Relaxed structures: P4/mmm TaRu(101) on Fd-3m YIr2(110)

3 cells of TaRu(101) on 1 of YIr2(110), with [1-1-1] along [1-10]; the film is strained by +0.8% and −4.6% in the plane and +2.1% along its normal. The learned potential PET-MAD placed the film on the substrate, for up to three pairs of terminations. DFT then relaxed up to 6 Å on each side of the interface, with the rest of the substrate held and the rest of the film rigid, and the same atoms of each slab alone.

The interface (20 Ir, 18 Ru, 18 Ta and 10 Y atoms), relaxed in r2SCAN+rVV10:
66
Lattice="5.3129 0 0 0 7.5136 0 0 0 38.4" pbc="T T F"
Y 0.009 2.041 6.613
Y 2.666 7.357 6.615
Ir 1.335 4.7 6.796
Ir 3.994 4.692 6.795
Ir 2.66 2.734 7.758
Ir 0.002 6.661 7.755
Ir 1.332 0.938 9.193
Ir 3.986 0.94 9.194
Y 0.004 3.767 9.266
Y 2.66 5.625 9.266
Ir 2.658 2.808 10.487
Ir 0.001 6.583 10.486
Y 2.656 0 11.844
Y 0 1.878 11.844
Ir 1.328 4.696 11.844
Ir 3.985 4.696 11.844
Ir 2.656 2.818 13.172
Ir 0 6.574 13.172
Ir 1.314 0.963 14.494
Y 0.004 3.765 14.504
Ir 3.99 0.959 14.561
Y 2.673 5.62 14.563
Ir 2.633 2.889 15.798
Ir 0.059 6.485 15.774
Y 2.623 0.028 17.14
Y 0.01 1.991 17.214
Ir 3.941 4.76 17.24
Ir 1.313 4.706 17.49
Ir 2.714 2.608 18.387
Ir 5.178 6.776 18.353
Ta 2.832 5.613 19.659
Ta 4.37 0.766 20.164
Ta 1.028 3.238 20.196
Ru 1.759 0.626 20.303
Ru 3.732 3.301 20.615
Ru 0.225 5.643 20.598
Ru 0.127 1.984 22.602
Ta 2.755 1.999 22.556
Ta 4.526 4.543 22.644
Ta 1.026 6.998 22.552
Ru 3.636 7.032 22.565
Ru 1.887 4.481 22.652
Ru 1.911 0.733 24.777
Ru 3.688 3.221 24.791
Ru 0.136 5.758 24.784
Ta 4.578 0.717 24.942
Ta 1.044 3.227 24.959
Ta 2.8 5.736 24.977
Ru 0.519 1.71 27.234
Ta 3.175 1.71 27.234
Ru 2.29 4.214 27.234
Ta 4.947 4.214 27.234
Ta 1.404 6.719 27.234
Ru 4.061 6.719 27.234
Ru 2.341 0.422 29.546
Ta 4.993 0.427 29.536
Ta 1.451 2.932 29.536
Ru 4.112 2.926 29.546
Ru 0.57 5.431 29.546
Ta 3.222 5.436 29.536
Ru 0.568 1.674 31.624
Ru 2.339 4.179 31.624
Ru 4.11 6.683 31.624
Ta 3.222 1.684 31.885
Ta 4.993 4.189 31.885
Ta 1.451 6.693 31.885

The strained slab of P4/mmm TaRu(101) alone (18 Ru and 18 Ta atoms), relaxed in r2SCAN+rVV10:
36
Lattice="5.3129 0 0 0 7.5136 0 0 0 25.6" pbc="T T F"
Ta 4.132 1.032 6.905
Ta 0.59 3.537 6.905
Ta 2.361 6.042 6.905
Ru 1.477 1.032 7.203
Ru 3.248 3.537 7.203
Ru 5.019 6.041 7.203
Ta 2.355 2.293 9.268
Ru 5.01 2.292 9.275
Ru 1.468 4.796 9.275
Ta 4.126 4.798 9.268
Ta 0.584 7.302 9.268
Ru 3.239 7.301 9.275
Ru 1.499 1.025 11.455
Ru 3.27 3.529 11.455
Ru 5.041 6.034 11.455
Ta 4.168 1.01 11.677
Ta 0.627 3.515 11.677
Ta 2.397 6.02 11.677
Ru 0.119 1.996 13.935
Ta 2.775 1.996 13.935
Ru 1.89 4.501 13.935
Ta 4.546 4.501 13.935
Ta 1.004 7.005 13.935
Ru 3.661 7.005 13.935
Ru 1.94 0.708 16.247
Ta 4.593 0.714 16.236
Ta 1.051 3.218 16.236
Ru 3.711 3.213 16.247
Ru 0.169 5.717 16.247
Ta 2.822 5.723 16.236
Ru 0.168 1.961 18.325
Ru 1.939 4.465 18.325
Ru 3.71 6.97 18.325
Ta 2.822 1.971 18.586
Ta 4.593 4.475 18.586
Ta 1.051 6.98 18.586

The interface (20 Ir, 18 Ru, 18 Ta and 10 Y atoms), relaxed in r2SCAN+rVV10:
66
Lattice="5.3129 0 0 0 7.5136 0 0 0 40.32" pbc="T T F"
Ir 2.671 2.951 7.164
Y 0.003 3.569 8.132
Y 2.659 5.704 8.246
Ir 1.335 0.931 8.473
Ir 3.989 0.931 8.473
Ir 0.002 6.498 9.483
Ir 2.658 2.82 9.701
Ir 1.316 4.687 10.934
Ir 3.998 4.69 10.927
Y 5.311 1.883 10.975
Y 2.655 7.486 10.977
Ir 0 6.569 12.25
Ir 2.657 2.826 12.309
Ir 1.328 0.939 13.611
Ir 3.985 0.939 13.611
Y 0 3.757 13.611
Y 2.656 5.635 13.611
Ir 2.639 2.856 14.899
Ir 0.011 6.571 14.962
Y 2.656 7.512 16.21
Y 0.009 1.835 16.308
Ir 1.318 4.695 16.282
Ir 3.987 4.705 16.29
Ir 2.722 2.724 17.438
Ir 5.299 6.58 17.716
Y 2.628 5.777 18.866
Ir 1.242 0.998 19.045
Y 5.258 3.687 18.951
Ir 3.815 0.825 19.161
Ir 2.571 3.139 19.901
Ta 0.026 6.933 20.773
Ta 3.738 1.834 21.659
Ta 1.699 4.574 21.721
Ru 2.673 6.963 21.733
Ru 0.95 1.888 21.79
Ru 4.43 4.505 21.771
Ta 1.797 0.695 23.887
Ta 0.023 3.219 23.934
Ru 2.685 3.22 23.942
Ta 3.613 5.763 23.885
Ru 4.477 0.711 23.964
Ru 0.912 5.742 23.973
Ru 0.962 1.979 26.102
Ru 4.478 4.481 26.101
Ru 2.724 6.987 26.103
Ta 3.628 1.981 26.303
Ta 1.851 4.503 26.296
Ta 0.084 7 26.315
Ta 2.223 1.007 28.568
Ru 4.879 1.007 28.568
Ta 0.452 3.511 28.568
Ru 3.108 3.511 28.568
Ru 1.337 6.016 28.568
Ta 3.994 6.016 28.568
Ru 1.388 2.295 30.88
Ta 4.04 2.289 30.869
Ta 2.269 4.794 30.869
Ru 4.93 4.799 30.88
Ta 0.498 7.298 30.869
Ru 3.159 7.304 30.88
Ru 4.928 1.042 32.958
Ru 3.157 3.547 32.958
Ru 1.386 6.051 32.958
Ta 2.27 1.032 33.219
Ta 0.499 3.537 33.219
Ta 4.04 6.041 33.219

The interface (20 Ir, 18 Ru, 18 Ta and 10 Y atoms), relaxed in r2SCAN+rVV10:
66
Lattice="5.3129 0 0 0 7.5136 0 0 0 40.32" pbc="T T F"
Ir 2.666 2.931 7.333
Ir 0.011 6.468 7.33
Y 0.003 3.662 8.295
Y 2.659 5.728 8.295
Ir 1.336 0.942 8.536
Ir 3.987 0.936 8.531
Ir 2.658 2.835 9.864
Ir 0 6.557 9.861
Y 5.311 1.878 11.125
Ir 1.327 4.693 11.133
Ir 3.988 4.697 11.131
Y 2.656 7.51 11.124
Ir 2.656 2.818 12.508
Ir 0 6.574 12.508
Ir 1.328 0.939 13.836
Ir 3.985 0.939 13.836
Y 0 3.757 13.836
Y 2.656 5.635 13.836
Ir 2.65 2.789 15.215
Ir 0.002 6.606 15.211
Y 2.661 0.007 16.425
Y 0.001 1.87 16.423
Ir 1.321 4.693 16.519
Ir 3.986 4.692 16.451
Ir 2.698 2.828 17.88
Ir 5.268 6.587 17.851
Ir 1.377 0.906 19.047
Y 0.01 3.652 19.018
Y 2.633 5.734 19.018
Ir 4.029 0.968 19.232
Ta 2.337 2.292 21.058
Ta 0.352 7.268 21.135
Ru 4.882 2.26 21.641
Ru 1.334 4.769 21.645
Ta 3.996 4.772 21.622
Ru 3.085 7.29 21.62
Ru 1.329 1.017 23.712
Ta 3.98 1.024 23.726
Ta 0.524 3.49 23.777
Ru 3.127 3.523 23.794
Ru 4.853 6.038 23.785
Ta 2.155 6.063 23.778
Ru 4.903 2.257 25.913
Ru 1.365 4.773 25.934
Ru 3.129 7.276 25.916
Ta 4.036 4.75 26.141
Ta 2.27 2.229 26.155
Ta 0.486 7.271 26.152
Ru 1.77 0.729 28.404
Ta 4.427 0.729 28.404
Ta 0.885 3.234 28.404
Ru 3.541 3.234 28.404
Ta 2.656 5.738 28.404
Ru 5.312 5.738 28.404
Ru 0.05 1.946 30.716
Ta 2.702 1.951 30.706
Ru 1.821 4.45 30.716
Ta 4.473 4.456 30.706
Ta 0.931 6.96 30.706
Ru 3.592 6.955 30.716
Ru 1.819 0.694 32.794
Ru 3.59 3.198 32.794
Ru 0.048 5.703 32.794
Ta 4.473 0.704 33.055
Ta 0.931 3.208 33.055
Ta 2.702 5.713 33.055
